Relaxed structures: Im-3m Li(110) on Pnma TiB(210)

9 cells of Li(110) on 2 of TiB(210), with [1-12] along [1-20]; the film is strained by +1.3% and +0.9% in the plane and −0.7% along its normal. The learned potential PET-MAD placed the film on the substrate, for up to three pairs of terminations. DFT then relaxed up to 6 Å on each side of the interface, with the rest of the substrate held and the rest of the film rigid, and the same atoms of each slab alone.

The interface (B48Li45Ti48), relaxed in r2SCAN+rVV10:
141
Lattice="0 8.6232 0 -9.1071 0 0 0 0 35.84" pbc="T T F"
B -8.607 0.387 6.511
B -4.053 0.387 6.511
B -7.326 4.7 6.512
B -2.772 4.7 6.512
Ti -7.427 2.414 6.572
Ti -2.873 2.414 6.572
Ti -8.507 6.721 6.571
Ti -3.953 6.721 6.571
Ti -5.127 4.128 7.065
Ti -0.573 4.128 7.065
Ti -6.253 8.438 7.064
Ti -1.7 8.438 7.064
B -4.965 1.746 7.177
B -0.411 1.746 7.177
B -6.417 6.057 7.179
B -1.863 6.057 7.179
B -8.652 2.585 8.536
B -4.098 2.585 8.536
B -7.284 6.896 8.537
B -2.73 6.896 8.537
Ti -8.539 0.235 8.758
Ti -3.986 0.235 8.758
Ti -7.397 4.545 8.759
Ti -2.843 4.545 8.759
Ti -6.275 1.941 9.157
Ti -1.721 1.941 9.157
Ti -5.108 6.254 9.157
Ti -0.554 6.254 9.157
B -5.009 3.918 9.36
B -0.456 3.918 9.36
B -6.372 8.229 9.36
B -1.819 8.229 9.36
B -7.278 0.42 10.695
B -2.725 0.42 10.695
B -8.659 4.732 10.694
B -4.106 4.732 10.694
Ti -8.543 2.388 10.876
Ti -3.99 2.388 10.876
Ti -7.394 6.698 10.878
Ti -2.84 6.698 10.878
Ti -6.274 4.093 11.318
Ti -1.72 4.093 11.318
Ti -5.11 8.404 11.318
Ti -0.557 8.404 11.318
B -6.375 1.754 11.5
B -1.821 1.754 11.5
B -5.009 6.066 11.5
B -0.455 6.066 11.5
B -7.286 2.571 12.838
B -2.732 2.571 12.838
B -8.652 6.882 12.838
B -4.098 6.882 12.838
Ti -7.39 0.223 13.008
Ti -2.836 0.221 13.005
Ti -8.549 4.534 13.01
Ti -3.995 4.532 13.008
Ti -5.113 1.922 13.451
Ti -0.558 1.924 13.453
Ti -6.274 6.233 13.454
Ti -1.719 6.233 13.45
B -5.005 8.215 13.648
B -0.452 8.218 13.648
B -6.382 3.903 13.655
B -1.822 3.903 13.654
B -8.653 0.413 14.984
B -4.101 0.409 14.981
B -7.291 4.718 14.994
B -2.73 4.718 14.98
Ti -7.395 2.403 15.198
Ti -2.837 2.401 15.194
Ti -8.546 6.716 15.192
Ti -3.995 6.708 15.184
Ti -5.122 4.102 15.618
Ti -0.568 4.102 15.644
Ti -6.265 8.423 15.603
Ti -1.712 8.417 15.605
B -5.006 1.749 15.801
B -0.454 1.752 15.809
B -6.389 6.06 15.809
B -1.83 6.057 15.794
B -2.706 6.882 17.148
B -8.68 2.577 17.192
B -4.13 2.567 17.167
B -7.254 6.912 17.169
Ti -8.55 0.2 17.274
Ti -3.99 0.192 17.274
Ti -7.384 4.511 17.304
Ti -2.846 4.508 17.268
Ti -6.274 1.903 17.714
Ti -1.724 1.904 17.706
Ti -5.116 6.226 17.692
Ti -0.56 6.223 17.685
B -1.767 8.228 17.833
B -6.275 8.256 17.836
B -5.05 3.922 17.858
B -0.484 3.94 17.945
Li -2.846 6.802 19.418
Li -8.518 2.397 19.528
Li -4.021 2.485 19.471
Li -7.451 7.387 19.521
Li -1.882 4.18 19.906
Li -5.148 8.477 19.907
Li -1.078 8.615 19.931
Li -5.552 4.618 19.986
Li -8.497 5.008 20.01
Li -2.526 1.242 21.994
Li -0.443 6.664 22.143
Li -8.438 0.94 22.189
Li -5.491 1.334 22.217
Li -6.437 6.731 22.25
Li -3.447 6.894 22.202
Li -7.195 3.831 22.325
Li -4.013 4.052 22.33
Li -1.028 3.735 22.428
Li -6.315 2.482 24.654
Li -3.279 2.482 24.654
Li -0.244 2.482 24.654
Li -8.339 5.357 24.654
Li -5.303 5.357 24.654
Li -2.267 5.357 24.654
Li -7.327 8.231 24.654
Li -4.291 8.231 24.654
Li -1.256 8.231 24.654
Li -8.339 1.047 27.058
Li -5.304 1.047 27.058
Li -2.268 1.047 27.058
Li -7.327 3.921 27.058
Li -4.292 3.921 27.058
Li -1.256 3.921 27.058
Li -6.316 6.795 27.058
Li -3.28 6.795 27.058
Li -0.244 6.795 27.058
Li -6.312 2.489 29.409
Li -3.277 2.489 29.409
Li -0.241 2.489 29.409
Li -8.336 5.364 29.409
Li -5.3 5.364 29.409
Li -2.265 5.364 29.409
Li -7.324 8.238 29.409
Li -4.288 8.238 29.409
Li -1.253 8.238 29.409

The strained slab of Im-3m Li(110) alone (Li45), relaxed in r2SCAN+rVV10:
45
Lattice="0 8.6232 0 -9.1071 0 0 0 0 23.04" pbc="T T F"
Li -6.328 2.487 6.768
Li -3.292 2.487 6.768
Li -0.257 2.487 6.768
Li -8.352 5.362 6.768
Li -5.316 5.362 6.768
Li -2.28 5.362 6.768
Li -7.34 8.236 6.768
Li -4.304 8.236 6.768
Li -1.268 8.236 6.768
Li -8.353 1.046 9.118
Li -5.317 1.046 9.118
Li -2.282 1.046 9.118
Li -7.341 3.92 9.118
Li -4.306 3.92 9.118
Li -1.27 3.92 9.118
Li -6.329 6.794 9.118
Li -3.294 6.794 9.118
Li -0.258 6.794 9.118
Li -6.33 2.48 11.517
Li -3.294 2.48 11.517
Li -0.259 2.48 11.517
Li -8.354 5.354 11.517
Li -5.318 5.354 11.517
Li -2.283 5.354 11.517
Li -7.342 8.229 11.517
Li -4.306 8.229 11.517
Li -1.271 8.229 11.517
Li -8.354 1.044 13.921
Li -5.319 1.044 13.921
Li -2.283 1.044 13.921
Li -7.343 3.918 13.921
Li -4.307 3.918 13.921
Li -1.271 3.918 13.921
Li -6.331 6.793 13.921
Li -3.295 6.793 13.921
Li -0.259 6.793 13.921
Li -6.327 2.487 16.272
Li -3.292 2.487 16.272
Li -0.256 2.487 16.272
Li -8.351 5.361 16.272
Li -5.315 5.361 16.272
Li -2.28 5.361 16.272
Li -7.339 8.236 16.272
Li -4.304 8.236 16.272
Li -1.268 8.236 16.272
